Relaxed point defects in Ba2In5P5 (Pnma)

Each is one defect in a periodic cell, named by the atoms that it adds and removes. Nearby atoms may have rearranged, and its site needn't be the most stable one. Unless it was free, the lattice is the bulk crystal's, which may come from another functional.

Ba in place of one P atom (Ba25In60P59, charge -3), loosely relaxed in r2SCAN+rVV10:
144
Lattice="0 -12.5109 0 -17.3158 0 0 0 0 -17.5192" pbc="T T T"
P -15.255 -9.377 -17.333
P -15.254 -5.211 -17.342
P -15.255 -1.044 -17.334
In -5.761 -9.381 -17.062
In -5.762 -1.041 -17.061
In -5.722 -5.211 -17.036
In -3.035 -9.385 -16.58
In -3.033 -1.047 -16.578
P -7.215 -11.466 -16.479
P -7.216 -7.297 -16.493
In -2.983 -5.215 -16.497
P -7.217 -3.128 -16.494
Ba -16.934 -11.472 -15.371
Ba -16.941 -7.284 -15.445
Ba -16.938 -3.153 -15.443
P -12.036 -11.469 -15.284
In -13.6 -9.364 -15.342
P -12.022 -7.278 -15.324
In -13.64 -5.213 -15.302
P -12.02 -3.147 -15.322
In -13.6 -1.063 -15.343
Ba -9.376 -5.21 -15.202
Ba -9.398 -9.394 -15.145
Ba -9.397 -1.025 -15.139
P -1.888 -9.363 -14.321
P -1.886 -1.065 -14.318
In -5.891 -11.468 -14.204
In -5.951 -7.305 -14.197
P -1.812 -5.213 -14.186
In -5.949 -3.126 -14.198
In -3.19 -11.468 -13.579
In -3.253 -7.272 -13.648
In -3.253 -3.154 -13.647
P -15.359 -9.325 -13.506
P -15.361 -1.111 -13.508
P -15.416 -5.218 -13.416
P -6.793 -9.398 -12.894
P -6.813 -5.217 -12.898
P -6.787 -1.034 -12.895
In -11.894 -7.314 -12.635
In -11.894 -3.114 -12.634
In -12.201 -11.467 -12.549
P -10.561 -9.422 -12.067
In -14.578 -7.309 -12.075
P -10.492 -5.213 -12.081
In -14.581 -3.125 -12.077
P -10.563 -1.003 -12.065
In -14.998 -11.471 -11.91
Ba -0.601 -9.145 -11.615
Ba -0.602 -1.283 -11.605
Ba -0.635 -5.211 -11.051
In -5.019 -9.41 -10.972
P -3.446 -7.306 -10.991
In -5.032 -5.216 -10.992
P -3.45 -3.128 -10.99
In -5.013 -1.015 -10.971
Ba -8.414 -11.473 -10.89
P -3.38 -11.466 -10.922
Ba -8.379 -7.319 -10.89
Ba -8.377 -3.114 -10.893
P -15.817 -7.32 -9.805
P -15.82 -3.106 -9.808
In -11.795 -9.382 -9.724
In -11.647 -5.21 -9.744
In -11.798 -1.039 -9.722
Ba -0.085 -11.466 -9.439
In -14.392 -5.211 -9.308
In -14.566 -9.712 -9.202
In -14.571 -0.716 -9.193
P -6.705 -9.365 -8.976
P -6.662 -5.215 -8.977
P -6.697 -1.063 -8.977
P -10.645 -11.465 -8.514
P -10.649 -7.301 -8.529
P -10.648 -3.121 -8.529
In -2.919 -7.308 -8.336
In -2.921 -3.127 -8.34
In -3.146 -11.465 -8.144
In -5.659 -7.298 -7.758
In -5.656 -3.132 -7.758
In -5.854 -11.468 -7.744
P -1.523 -9.415 -7.662
P -1.444 -5.216 -7.745
P -1.53 -1.012 -7.679
Ba -9.03 -9.374 -6.615
Ba -16.489 -7.366 -6.646
P -13.857 -5.21 -6.581
Ba -8.989 -5.212 -6.636
Ba -16.499 -3.064 -6.647
Ba -9.026 -1.046 -6.62
In -12.242 -11.466 -6.488
P -13.786 -9.365 -6.458
In -12.252 -7.286 -6.503
In -12.248 -3.136 -6.5
P -13.783 -1.06 -6.456
Ba -16.325 -11.471 -6.158
In -2.704 -5.21 -5.463
P -6.859 -11.466 -5.383
In -2.715 -9.373 -5.378
P -6.813 -7.298 -5.436
P -6.811 -3.128 -5.438
In -2.715 -1.045 -5.386
In -5.419 -9.388 -4.858
In -5.399 -5.213 -4.867
In -5.419 -1.036 -4.86
P -10.48 -7.281 -4.57
P -10.476 -3.141 -4.565
P -10.487 -11.468 -4.546
P -1.848 -11.466 -4.097
P -1.871 -7.28 -4.113
P -1.87 -3.135 -4.119
In -13.997 -9.356 -3.866
In -14.075 -5.211 -3.949
In -13.997 -1.07 -3.866
P -15.479 -7.3 -3.363
P -15.481 -3.125 -3.364
In -11.387 -5.212 -3.281
P -15.389 -11.468 -3.239
In -11.331 -9.376 -3.24
In -11.331 -1.051 -3.237
Ba -7.95 -11.474 -2.27
Ba -7.937 -7.295 -2.306
Ba -7.939 -3.139 -2.306
In -3.641 -11.468 -2.221
P -5.237 -9.38 -2.206
In -3.65 -7.279 -2.23
P -5.256 -5.208 -2.196
Ba -0.303 -5.21 -2.151
In -3.649 -3.138 -2.232
P -5.241 -1.043 -2.206
Ba -0.288 -9.379 -2.114
Ba -0.29 -1.044 -2.114
In -14.277 -7.298 -1.059
In -14.279 -3.123 -1.06
In -14.219 -11.465 -0.977
P -10.042 -9.373 -0.965
P -10.075 -5.213 -1.009
P -10.042 -1.057 -0.96
In -11.507 -11.47 -0.395
In -11.552 -7.295 -0.449
In -11.554 -3.134 -0.449
P -2.003 -11.469 -0.23
P -2.013 -7.291 -0.233
P -2.012 -3.137 -0.233

Ba in place of one P atom (Ba25In60P59, charge +2, atomic moments summing to 0.5 μB), relaxed in r2SCAN+rVV10:
144
Lattice="0 -12.5109 0 -17.3158 0 0 0 0 -17.5192" pbc="T T T"
P -15.29 -9.38 -17.297
P -15.288 -5.214 -17.284
P -15.288 -1.046 -17.299
In -5.655 -5.21 -17.058
In -5.664 -9.383 -17.045
In -5.664 -1.039 -17.045
P -7.155 -11.467 -16.497
In -2.944 -9.386 -16.463
P -7.14 -7.295 -16.507
In -2.935 -5.216 -16.458
P -7.143 -3.128 -16.507
In -2.944 -1.044 -16.464
Ba -16.944 -11.47 -15.357
P -12.069 -11.471 -15.418
Ba -16.944 -7.3 -15.359
P -12.054 -7.301 -15.404
Ba -16.943 -3.128 -15.362
P -12.059 -3.135 -15.405
In -13.646 -9.38 -15.327
Ba -9.302 -9.376 -15.266
In -13.629 -5.219 -15.333
Ba -9.274 -5.209 -15.316
In -13.646 -1.054 -15.327
Ba -9.306 -1.039 -15.269
In -5.867 -11.469 -14.232
In -5.875 -7.256 -14.22
In -5.878 -3.168 -14.22
P -1.786 -9.382 -14.142
P -1.76 -5.211 -14.135
P -1.786 -1.043 -14.144
In -3.195 -11.469 -13.574
In -3.196 -7.291 -13.582
In -3.199 -3.134 -13.586
P -15.344 -9.365 -13.359
P -15.342 -1.071 -13.359
P -15.251 -5.218 -13.311
In -11.859 -11.464 -12.9
P -6.734 -9.353 -12.943
In -11.729 -7.246 -12.891
P -6.787 -5.214 -12.892
In -11.732 -3.176 -12.893
P -6.735 -1.077 -12.942
In -14.536 -11.472 -12.062
P -10.446 -5.208 -12.08
P -10.492 -9.442 -12.019
In -14.555 -7.32 -12
In -14.561 -3.119 -11.998
P -10.5 -0.982 -12.025
Ba -8.057 -11.47 -11.11
In -5.026 -9.375 -10.955
Ba -0.77 -9.372 -11.019
In -5.045 -5.212 -10.958
Ba -0.81 -5.216 -10.98
In -5.028 -1.056 -10.954
Ba -0.77 -1.056 -11.025
P -3.453 -11.471 -10.932
Ba -8.303 -7.325 -10.878
P -3.458 -7.299 -10.929
Ba -8.307 -3.1 -10.876
P -3.456 -3.128 -10.933
In -12.276 -8.385 -10.312
In -12.289 -2.039 -10.319
P -15.894 -11.47 -9.815
P -15.935 -7.279 -9.75
Ba -11.687 -11.47 -9.66
In -11.647 -5.208 -9.742
P -15.942 -3.153 -9.748
In -14.429 -5.213 -9.171
In -14.572 -9.39 -9.036
P -6.707 -9.408 -8.953
P -6.688 -5.21 -8.954
In -14.581 -1.043 -9.035
P -6.707 -1.016 -8.95
P -10.718 -7.352 -8.559
P -10.724 -3.059 -8.565
In -2.935 -11.468 -8.264
In -2.969 -7.307 -8.252
In -2.966 -3.119 -8.256
In -5.664 -11.467 -7.72
P -1.456 -9.382 -7.719
In -5.708 -7.309 -7.729
P -1.496 -5.214 -7.707
In -5.705 -3.117 -7.726
P -1.456 -1.045 -7.719
Ba -9.025 -5.209 -6.645
P -13.884 -9.423 -6.498
Ba -8.997 -9.384 -6.517
In -12.355 -7.314 -6.527
P -13.916 -5.208 -6.546
In -12.355 -3.103 -6.532
P -13.89 -0.998 -6.499
Ba -8.991 -1.037 -6.512
Ba -16.618 -11.468 -6.361
In -12.059 -11.466 -6.441
Ba -16.629 -7.286 -6.403
Ba -16.644 -3.142 -6.386
P -6.81 -11.467 -5.408
In -2.719 -9.376 -5.422
P -6.846 -7.299 -5.405
In -2.734 -5.207 -5.409
P -6.845 -3.127 -5.403
In -2.72 -1.039 -5.423
In -5.407 -9.376 -4.836
In -5.425 -5.214 -4.843
In -5.408 -1.05 -4.835
P -10.555 -7.3 -4.656
P -10.554 -3.119 -4.661
P -10.423 -11.463 -4.408
P -1.864 -11.464 -4.116
P -1.861 -7.292 -4.114
P -1.864 -3.125 -4.113
In -14.079 -9.382 -3.859
In -14.077 -5.21 -3.882
In -14.079 -1.044 -3.859
In -11.373 -5.207 -3.354
P -15.482 -11.469 -3.286
In -11.379 -9.355 -3.273
P -15.485 -7.288 -3.303
P -15.488 -3.136 -3.301
In -11.377 -1.065 -3.278
Ba -7.883 -11.47 -2.254
Ba -7.882 -7.305 -2.272
Ba -7.882 -3.126 -2.271
In -3.609 -11.464 -2.184
P -5.191 -9.379 -2.181
In -3.607 -7.296 -2.185
P -5.193 -5.21 -2.186
In -3.608 -3.124 -2.183
P -5.191 -1.041 -2.18
Ba -0.327 -9.379 -2.101
Ba -0.332 -5.212 -2.098
Ba -0.33 -1.041 -2.099
P -10.071 -5.214 -1.074
In -14.305 -11.466 -0.996
P -10.061 -9.359 -0.989
In -14.315 -7.295 -1.006
In -14.317 -3.132 -1.004
P -10.062 -1.065 -0.993
In -11.548 -11.467 -0.568
In -11.56 -3.14 -0.553
In -11.56 -7.288 -0.549
P -1.966 -11.468 -0.174
P -1.967 -7.301 -0.172
P -1.966 -3.128 -0.173

Ba in place of one P atom (Ba25In60P59, charge -2, atomic moments summing to 0.4 μB), loosely relaxed in r2SCAN+rVV10:
144
Lattice="0 -12.5109 0 -17.3158 0 0 0 0 -17.5192" pbc="T T T"
P -15.257 -9.378 -17.339
P -15.256 -5.212 -17.342
P -15.258 -1.043 -17.341
In -5.766 -9.384 -17.062
In -5.767 -1.043 -17.062
In -5.725 -5.212 -17.037
In -3.036 -9.386 -16.584
In -3.036 -1.046 -16.581
P -7.224 -11.469 -16.479
P -7.22 -7.298 -16.493
In -2.984 -5.216 -16.496
P -7.221 -3.129 -16.492
Ba -16.939 -7.281 -15.458
Ba -16.936 -3.151 -15.456
Ba -16.934 -11.471 -15.394
P -12.047 -11.47 -15.287
In -13.607 -9.365 -15.346
P -12.03 -7.28 -15.327
In -13.645 -5.214 -15.301
P -12.03 -3.147 -15.325
In -13.607 -1.064 -15.348
Ba -9.379 -5.21 -15.213
Ba -9.4 -9.393 -15.149
Ba -9.401 -1.028 -15.145
P -1.886 -9.366 -14.32
P -1.885 -1.059 -14.316
In -5.914 -11.468 -14.205
In -5.958 -7.303 -14.2
P -1.803 -5.212 -14.18
In -5.958 -3.125 -14.199
In -3.263 -7.27 -13.652
In -3.263 -3.155 -13.651
In -3.218 -11.467 -13.591
P -15.366 -9.333 -13.5
P -15.365 -1.098 -13.501
P -15.425 -5.216 -13.411
P -6.782 -9.394 -12.885
P -6.804 -5.216 -12.892
P -6.781 -1.036 -12.884
In -12.17 -11.465 -12.557
In -11.887 -7.312 -12.646
In -11.888 -3.114 -12.645
P -10.559 -9.421 -12.066
In -14.568 -7.307 -12.077
P -10.49 -5.213 -12.089
In -14.57 -3.123 -12.078
P -10.561 -1.002 -12.067
In -14.944 -11.469 -11.896
Ba -0.61 -9.134 -11.59
Ba -0.611 -1.287 -11.58
In -5.001 -9.408 -10.973
P -3.43 -7.304 -10.988
In -5.02 -5.216 -10.994
Ba -0.636 -5.215 -10.996
P -3.434 -3.127 -10.987
In -4.998 -1.016 -10.972
Ba -8.408 -11.471 -10.887
P -3.358 -11.466 -10.922
Ba -8.378 -7.316 -10.889
Ba -8.376 -3.115 -10.891
P -15.821 -7.31 -9.81
In -11.638 -5.21 -9.75
P -15.822 -3.113 -9.812
In -11.788 -9.379 -9.725
In -11.788 -1.042 -9.725
Ba -0.063 -11.466 -9.392
In -14.381 -5.211 -9.302
In -14.554 -9.692 -9.187
In -14.555 -0.733 -9.178
P -6.688 -9.366 -8.985
P -6.653 -5.214 -8.984
P -6.684 -1.061 -8.985
P -10.648 -11.466 -8.52
P -10.65 -7.301 -8.533
P -10.647 -3.122 -8.533
In -2.922 -7.303 -8.326
In -2.923 -3.128 -8.328
In -3.146 -11.466 -8.138
In -5.661 -7.297 -7.755
In -5.66 -3.132 -7.755
In -5.853 -11.468 -7.741
P -1.525 -9.41 -7.664
P -1.442 -5.215 -7.737
P -1.529 -1.014 -7.677
Ba -9.029 -9.375 -6.62
Ba -16.496 -7.362 -6.625
P -13.858 -5.21 -6.581
Ba -8.988 -5.213 -6.637
Ba -16.503 -3.07 -6.627
Ba -9.026 -1.047 -6.624
In -12.242 -11.466 -6.494
P -13.789 -9.363 -6.469
In -12.251 -7.283 -6.507
In -12.247 -3.139 -6.505
P -13.784 -1.062 -6.466
Ba -16.327 -11.473 -6.157
In -2.707 -5.211 -5.455
P -6.863 -11.466 -5.384
In -2.719 -9.376 -5.376
P -6.815 -7.299 -5.437
P -6.815 -3.128 -5.439
In -2.72 -1.045 -5.382
In -5.424 -9.389 -4.855
In -5.403 -5.212 -4.864
In -5.425 -1.036 -4.858
P -10.492 -11.468 -4.553
P -10.484 -7.282 -4.574
P -10.479 -3.14 -4.571
P -1.848 -11.468 -4.099
P -1.871 -7.285 -4.115
P -1.872 -3.134 -4.118
In -14 -9.352 -3.871
In -14.074 -5.212 -3.948
In -14 -1.074 -3.869
P -15.481 -7.3 -3.365
P -15.481 -3.128 -3.366
P -15.389 -11.468 -3.252
In -11.386 -5.213 -3.283
In -11.331 -9.377 -3.247
In -11.331 -1.051 -3.247
Ba -7.955 -11.474 -2.27
Ba -7.941 -7.295 -2.307
Ba -7.942 -3.139 -2.304
In -3.643 -11.469 -2.222
P -5.239 -9.382 -2.204
In -3.652 -7.281 -2.23
P -5.256 -5.21 -2.195
Ba -0.306 -5.212 -2.153
In -3.652 -3.139 -2.231
P -5.244 -1.042 -2.204
Ba -0.293 -9.378 -2.12
Ba -0.294 -1.047 -2.119
In -14.28 -7.295 -1.063
In -14.281 -3.126 -1.063
In -14.223 -11.465 -0.983
P -10.052 -9.372 -0.965
P -10.08 -5.213 -1.009
P -10.052 -1.056 -0.964
In -11.556 -7.294 -0.452
In -11.558 -3.135 -0.452
In -11.514 -11.47 -0.402
P -2.003 -11.47 -0.231
P -2.013 -7.292 -0.232
P -2.014 -3.138 -0.232

In in place of one P atom (Ba24In61P59, charge -2), relaxed in r2SCAN+rVV10:
144
Lattice="0 -12.5109 0 -17.3158 0 0 0 0 -17.5192" pbc="T T T"
P -15.398 -9.358 -17.359
P -15.396 -1.065 -17.359
P -15.312 -5.211 -17.319
In -5.724 -9.381 -17.041
In -5.712 -5.214 -17.04
In -5.724 -1.046 -17.041
P -7.202 -11.469 -16.495
In -2.991 -9.387 -16.5
P -7.201 -7.288 -16.493
In -2.981 -5.215 -16.493
P -7.2 -3.141 -16.492
In -2.991 -1.044 -16.498
Ba -16.914 -11.468 -15.391
Ba -16.967 -7.301 -15.388
Ba -16.965 -3.124 -15.389
In -12.049 -11.469 -15.347
In -13.757 -9.342 -15.3
P -12.112 -7.262 -15.328
In -13.671 -5.213 -15.306
Ba -9.455 -5.213 -15.254
P -12.109 -3.166 -15.327
In -13.754 -1.089 -15.3
Ba -9.403 -9.362 -15.22
Ba -9.399 -1.054 -15.218
In -5.927 -11.471 -14.207
P -1.827 -9.389 -14.195
In -5.926 -7.297 -14.205
P -1.822 -5.212 -14.177
In -5.924 -3.135 -14.204
P -1.826 -1.036 -14.194
In -3.235 -11.468 -13.619
In -3.231 -7.303 -13.616
In -3.23 -3.123 -13.615
P -15.434 -5.216 -13.376
P -15.522 -9.361 -13.317
P -15.518 -1.068 -13.318
P -6.762 -9.385 -12.884
P -6.766 -5.216 -12.884
P -6.764 -1.049 -12.885
In -11.882 -7.317 -12.681
In -11.883 -3.114 -12.68
In -11.765 -11.469 -12.647
In -14.501 -11.47 -12.086
In -14.577 -7.305 -12.072
P -10.48 -5.215 -12.101
In -14.579 -3.128 -12.072
P -10.427 -9.341 -12.014
P -10.43 -1.089 -12.014
Ba -0.682 -9.387 -11.066
Ba -0.685 -5.21 -11.062
Ba -0.682 -1.035 -11.065
P -3.415 -11.47 -10.954
In -5.005 -9.386 -10.968
P -3.411 -7.301 -10.953
In -5.003 -5.216 -10.97
P -3.413 -3.13 -10.953
In -5.005 -1.044 -10.97
Ba -8.319 -11.472 -10.881
Ba -8.308 -7.286 -10.876
Ba -8.308 -3.144 -10.876
P -15.858 -11.467 -9.77
In -11.643 -9.371 -9.767
P -15.855 -7.29 -9.766
In -11.637 -5.211 -9.792
P -15.856 -3.135 -9.767
In -11.645 -1.051 -9.766
In -14.374 -9.388 -9.239
In -14.366 -5.211 -9.234
In -14.376 -1.036 -9.239
P -6.645 -9.384 -8.956
P -6.634 -5.214 -8.95
P -6.642 -1.044 -8.955
P -10.663 -11.466 -8.544
P -10.66 -7.28 -8.534
P -10.661 -3.143 -8.534
In -2.933 -11.468 -8.29
In -2.933 -7.299 -8.29
In -2.933 -3.127 -8.291
In -5.662 -11.469 -7.726
P -1.455 -9.382 -7.73
In -5.661 -7.302 -7.723
P -1.452 -5.212 -7.735
In -5.661 -3.127 -7.723
P -1.454 -1.045 -7.732
In -12.311 -11.467 -6.551
P -13.894 -9.377 -6.567
Ba -9.005 -9.378 -6.627
P -13.905 -5.209 -6.567
Ba -9 -5.211 -6.624
P -13.897 -1.044 -6.567
Ba -9.006 -1.041 -6.628
Ba -16.587 -11.47 -6.486
Ba -16.584 -7.3 -6.479
In -12.307 -7.285 -6.545
Ba -16.585 -3.126 -6.478
In -12.308 -3.133 -6.546
In -2.733 -5.208 -5.45
P -6.834 -11.468 -5.418
In -2.735 -9.375 -5.447
P -6.834 -7.299 -5.414
P -6.836 -3.126 -5.414
In -2.735 -1.041 -5.449
In -5.423 -9.383 -4.843
In -5.422 -5.211 -4.847
In -5.423 -1.043 -4.844
P -10.546 -11.464 -4.646
P -10.544 -7.283 -4.643
P -10.547 -3.135 -4.643
P -1.899 -11.464 -4.138
P -1.884 -7.29 -4.136
P -1.885 -3.128 -4.137
In -14.085 -9.393 -3.908
In -14.083 -5.212 -3.909
In -14.087 -1.031 -3.908
P -15.507 -11.467 -3.359
P -15.494 -7.295 -3.358
P -15.495 -3.131 -3.359
In -11.392 -9.379 -3.329
In -11.395 -5.211 -3.319
In -11.394 -1.04 -3.328
Ba -7.953 -11.472 -2.293
Ba -7.942 -7.281 -2.286
Ba -7.945 -3.152 -2.284
In -3.647 -11.467 -2.209
P -5.233 -9.378 -2.192
In -3.641 -7.294 -2.212
P -5.227 -5.21 -2.194
In -3.641 -3.127 -2.211
P -5.236 -1.045 -2.193
Ba -0.342 -9.385 -2.141
Ba -0.328 -5.212 -2.123
Ba -0.342 -1.036 -2.141
P -10.062 -9.344 -1.103
P -10.062 -1.08 -1.102
In -14.269 -11.465 -1.014
In -14.348 -7.308 -1.023
P -10.137 -5.212 -1.031
In -14.349 -3.114 -1.024
In -11.478 -11.468 -0.49
In -11.608 -7.322 -0.467
In -11.608 -3.104 -0.467
P -2.01 -11.47 -0.207
P -2.007 -7.3 -0.21
P -2.006 -3.13 -0.209

In in place of one P atom (Ba24In61P59, charge -1, atomic moments summing to 0.5 μB), relaxed in r2SCAN+rVV10:
144
Lattice="0 -12.5109 0 -17.3158 0 0 0 0 -17.5192" pbc="T T T"
P -15.397 -9.355 -17.355
P -15.392 -1.069 -17.355
P -15.31 -5.212 -17.319
In -5.719 -9.379 -17.045
In -5.712 -5.211 -17.045
In -5.718 -1.045 -17.045
P -7.193 -11.468 -16.494
In -2.985 -9.386 -16.498
P -7.195 -7.287 -16.495
In -2.981 -5.214 -16.49
P -7.195 -3.138 -16.495
In -2.986 -1.044 -16.497
Ba -16.915 -11.47 -15.395
In -12.084 -11.469 -15.358
Ba -16.972 -7.293 -15.395
Ba -16.972 -3.131 -15.397
In -13.763 -9.318 -15.302
P -12.108 -7.259 -15.331
In -13.667 -5.214 -15.312
Ba -9.444 -5.211 -15.261
P -12.105 -3.171 -15.33
In -13.758 -1.112 -15.302
Ba -9.384 -9.358 -15.24
Ba -9.382 -1.061 -15.235
In -5.924 -11.471 -14.206
P -1.817 -9.39 -14.187
In -5.925 -7.297 -14.206
P -1.82 -5.214 -14.171
In -5.924 -3.134 -14.207
P -1.819 -1.04 -14.186
In -3.226 -11.471 -13.612
In -3.227 -7.307 -13.61
In -3.227 -3.126 -13.61
P -15.419 -5.213 -13.372
P -15.515 -9.352 -13.309
P -15.509 -1.071 -13.311
P -6.76 -9.385 -12.892
P -6.764 -5.216 -12.89
P -6.763 -1.048 -12.891
In -11.878 -7.321 -12.695
In -11.879 -3.116 -12.691
In -11.776 -11.472 -12.646
In -14.546 -11.464 -12.093
In -14.58 -7.294 -12.058
P -10.486 -5.219 -12.107
In -14.58 -3.13 -12.059
P -10.435 -9.349 -12.031
P -10.439 -1.084 -12.027
Ba -0.695 -5.21 -11.052
P -3.419 -11.47 -10.951
In -5.006 -9.384 -10.969
Ba -0.7 -9.382 -11.049
P -3.415 -7.299 -10.951
In -5.006 -5.215 -10.97
P -3.417 -3.131 -10.951
In -5.006 -1.046 -10.97
Ba -0.7 -1.04 -11.048
Ba -8.317 -11.472 -10.88
Ba -8.308 -7.286 -10.876
Ba -8.309 -3.146 -10.879
P -15.862 -11.466 -9.77
In -11.648 -9.381 -9.768
P -15.857 -7.29 -9.761
In -11.641 -5.216 -9.792
P -15.857 -3.135 -9.762
In -11.648 -1.053 -9.763
In -14.381 -9.388 -9.231
In -14.37 -5.211 -9.224
In -14.382 -1.034 -9.231
P -6.644 -9.383 -8.96
P -6.636 -5.214 -8.952
P -6.643 -1.044 -8.959
P -10.663 -11.47 -8.545
P -10.665 -7.29 -8.541
P -10.666 -3.144 -8.539
In -2.932 -11.469 -8.288
In -2.933 -7.299 -8.287
In -2.933 -3.128 -8.288
In -5.663 -11.469 -7.727
P -1.455 -9.383 -7.728
In -5.662 -7.301 -7.723
P -1.453 -5.212 -7.734
In -5.662 -3.127 -7.723
P -1.454 -1.044 -7.731
In -12.311 -11.467 -6.55
P -13.894 -9.379 -6.566
Ba -9 -9.379 -6.627
P -13.903 -5.21 -6.566
Ba -8.998 -5.21 -6.627
P -13.896 -1.043 -6.565
Ba -9.002 -1.041 -6.628
Ba -16.59 -11.472 -6.476
Ba -16.59 -7.298 -6.476
In -12.312 -7.288 -6.547
Ba -16.59 -3.128 -6.476
In -12.311 -3.132 -6.546
In -2.733 -5.209 -5.45
P -6.833 -11.467 -5.416
In -2.734 -9.377 -5.446
P -6.835 -7.296 -5.412
P -6.836 -3.124 -5.413
In -2.733 -1.041 -5.448
In -5.424 -9.382 -4.841
In -5.422 -5.209 -4.846
In -5.422 -1.043 -4.844
P -10.547 -11.463 -4.646
P -10.551 -7.283 -4.644
P -10.552 -3.129 -4.641
P -1.893 -11.464 -4.143
P -1.883 -7.29 -4.14
P -1.884 -3.128 -4.14
In -14.087 -9.391 -3.907
In -14.085 -5.21 -3.911
In -14.088 -1.029 -3.906
P -15.494 -7.295 -3.357
P -15.493 -3.128 -3.36
P -15.499 -11.466 -3.342
In -11.39 -9.378 -3.332
In -11.394 -5.206 -3.319
In -11.391 -1.034 -3.325
Ba -7.941 -11.472 -2.292
Ba -7.935 -7.279 -2.286
Ba -7.936 -3.154 -2.286
In -3.644 -11.466 -2.214
P -5.229 -9.378 -2.192
In -3.639 -7.293 -2.215
P -5.224 -5.21 -2.194
In -3.64 -3.127 -2.215
P -5.231 -1.044 -2.193
Ba -0.347 -9.383 -2.143
Ba -0.329 -5.211 -2.128
Ba -0.345 -1.039 -2.143
P -10.061 -9.343 -1.101
P -10.059 -1.083 -1.097
In -14.277 -11.466 -0.993
In -14.348 -7.307 -1.024
P -10.133 -5.214 -1.032
In -14.347 -3.118 -1.026
In -11.458 -11.47 -0.494
In -11.605 -7.32 -0.471
In -11.604 -3.109 -0.471
P -2.009 -11.469 -0.208
P -2.008 -7.296 -0.21
P -2.007 -3.131 -0.209

P in place of one Ba atom (Ba23In60P61, charge +1), loosely relaxed in r2SCAN+rVV10:
144
Lattice="0 -12.5109 0 -17.3158 0 0 0 0 -17.5192" pbc="T T T"
P -15.325 -9.337 -17.331
P -15.295 -5.265 -17.334
In -5.72 -5.218 -17.055
In -5.684 -1.027 -17.071
In -5.678 -9.364 -17.039
P -15.573 -0.9 -16.998
In -2.938 -1.006 -16.567
P -7.159 -11.465 -16.487
In -2.935 -9.409 -16.491
P -7.215 -7.294 -16.505
In -2.997 -5.24 -16.488
P -7.161 -3.109 -16.492
Ba -16.995 -7.459 -15.419
Ba -16.982 -3.378 -15.418
P -12.067 -11.442 -15.326
In -13.748 -9.417 -15.31
Ba -9.367 -9.381 -15.261
P -12.085 -7.334 -15.333
In -13.663 -5.268 -15.32
Ba -9.376 -5.204 -15.255
P -12.102 -3.138 -15.337
In -13.587 -1.009 -15.311
Ba -9.339 -1.023 -15.253
P -16.771 -0.094 -15.063
P -1.514 -0.926 -14.367
In -5.86 -11.492 -14.211
P -1.789 -9.374 -14.179
In -5.925 -7.282 -14.225
P -1.835 -5.282 -14.17
In -5.875 -3.072 -14.22
In -3.117 -11.443 -13.658
In -3.252 -7.374 -13.604
In -3.115 -3.142 -13.639
P -15.443 -0.985 -13.483
P -15.48 -9.395 -13.382
P -15.425 -5.308 -13.396
P -6.729 -9.407 -12.919
P -6.716 -5.155 -12.928
P -6.74 -1.039 -12.9
In -11.903 -11.47 -12.67
In -11.895 -7.299 -12.682
In -11.922 -3.087 -12.703
In -14.607 -11.393 -12.073
P -10.48 -9.388 -12.108
In -14.575 -7.383 -12.051
P -10.517 -5.178 -12.126
In -14.642 -3.256 -12.098
P -10.489 -1.044 -12.124
Ba -0.698 -9.387 -11.088
P -3.387 -11.481 -10.976
In -4.994 -9.394 -10.976
P -3.424 -7.299 -10.95
In -4.981 -5.198 -10.979
Ba -0.734 -5.242 -11.028
P -3.376 -3.105 -10.967
In -4.99 -1.037 -10.967
Ba -0.734 -1.022 -10.967
Ba -8.314 -11.464 -10.891
Ba -8.308 -7.289 -10.914
Ba -8.318 -3.12 -10.89
P -15.857 -11.474 -9.781
In -11.647 -9.377 -9.79
P -15.854 -7.301 -9.764
In -11.651 -5.203 -9.788
P -15.874 -3.128 -9.809
In -11.639 -1.043 -9.788
In -14.376 -9.387 -9.206
In -14.382 -5.219 -9.222
In -14.371 -1.048 -9.245
P -6.654 -9.38 -8.984
P -6.647 -5.207 -8.992
P -6.643 -1.038 -8.979
P -10.67 -11.467 -8.561
P -10.679 -7.288 -8.557
P -10.659 -3.124 -8.559
In -2.944 -11.459 -8.296
In -2.951 -7.303 -8.285
In -2.944 -3.132 -8.284
In -5.675 -11.461 -7.737
P -1.462 -9.38 -7.746
In -5.684 -7.293 -7.74
P -1.466 -5.215 -7.733
In -5.676 -3.126 -7.742
P -1.468 -1.043 -7.734
P -13.895 -9.385 -6.553
Ba -9.007 -9.373 -6.632
P -13.906 -5.184 -6.556
Ba -9.002 -5.207 -6.633
In -12.303 -3.113 -6.553
P -13.907 -1.041 -6.568
Ba -8.995 -1.031 -6.637
Ba -16.629 -11.469 -6.458
In -12.309 -11.47 -6.547
Ba -16.614 -7.301 -6.473
In -12.323 -7.283 -6.536
Ba -16.628 -3.123 -6.467
In -2.747 -9.375 -5.46
P -6.844 -11.462 -5.427
P -6.855 -7.29 -5.427
In -2.746 -5.216 -5.445
P -6.842 -3.124 -5.433
In -2.746 -1.034 -5.447
In -5.436 -9.372 -4.859
In -5.437 -5.212 -4.857
In -5.434 -1.037 -4.861
P -10.54 -11.456 -4.635
P -10.573 -7.28 -4.611
P -10.536 -3.116 -4.639
P -1.907 -11.455 -4.152
P -1.899 -7.299 -4.138
P -1.903 -3.126 -4.142
In -14.108 -9.397 -3.897
In -14.114 -5.174 -3.889
In -14.087 -1.03 -3.901
P -15.505 -7.285 -3.367
P -15.521 -11.487 -3.309
In -11.414 -9.384 -3.324
In -11.415 -5.181 -3.322
P -15.537 -3.083 -3.301
In -11.39 -1.032 -3.342
Ba -7.923 -11.465 -2.287
Ba -7.974 -7.295 -2.286
Ba -7.928 -3.118 -2.304
In -3.656 -11.444 -2.202
P -5.273 -9.373 -2.204
In -3.668 -7.306 -2.224
P -5.255 -5.215 -2.197
In -3.662 -3.137 -2.218
P -5.241 -1.041 -2.207
Ba -0.354 -9.38 -2.114
Ba -0.368 -5.223 -2.147
Ba -0.418 -1.02 -2.137
In -14.307 -7.342 -1.076
P -10.163 -9.408 -1.026
P -10.164 -5.161 -1.019
In -14.427 -3.136 -0.962
P -10.146 -1.027 -1.025
In -14.461 -11.432 -0.942
In -11.671 -11.49 -0.482
In -11.602 -7.287 -0.474
In -11.64 -3.069 -0.464
P -1.992 -11.447 -0.243
P -2.027 -7.3 -0.223
P -2.011 -3.151 -0.209
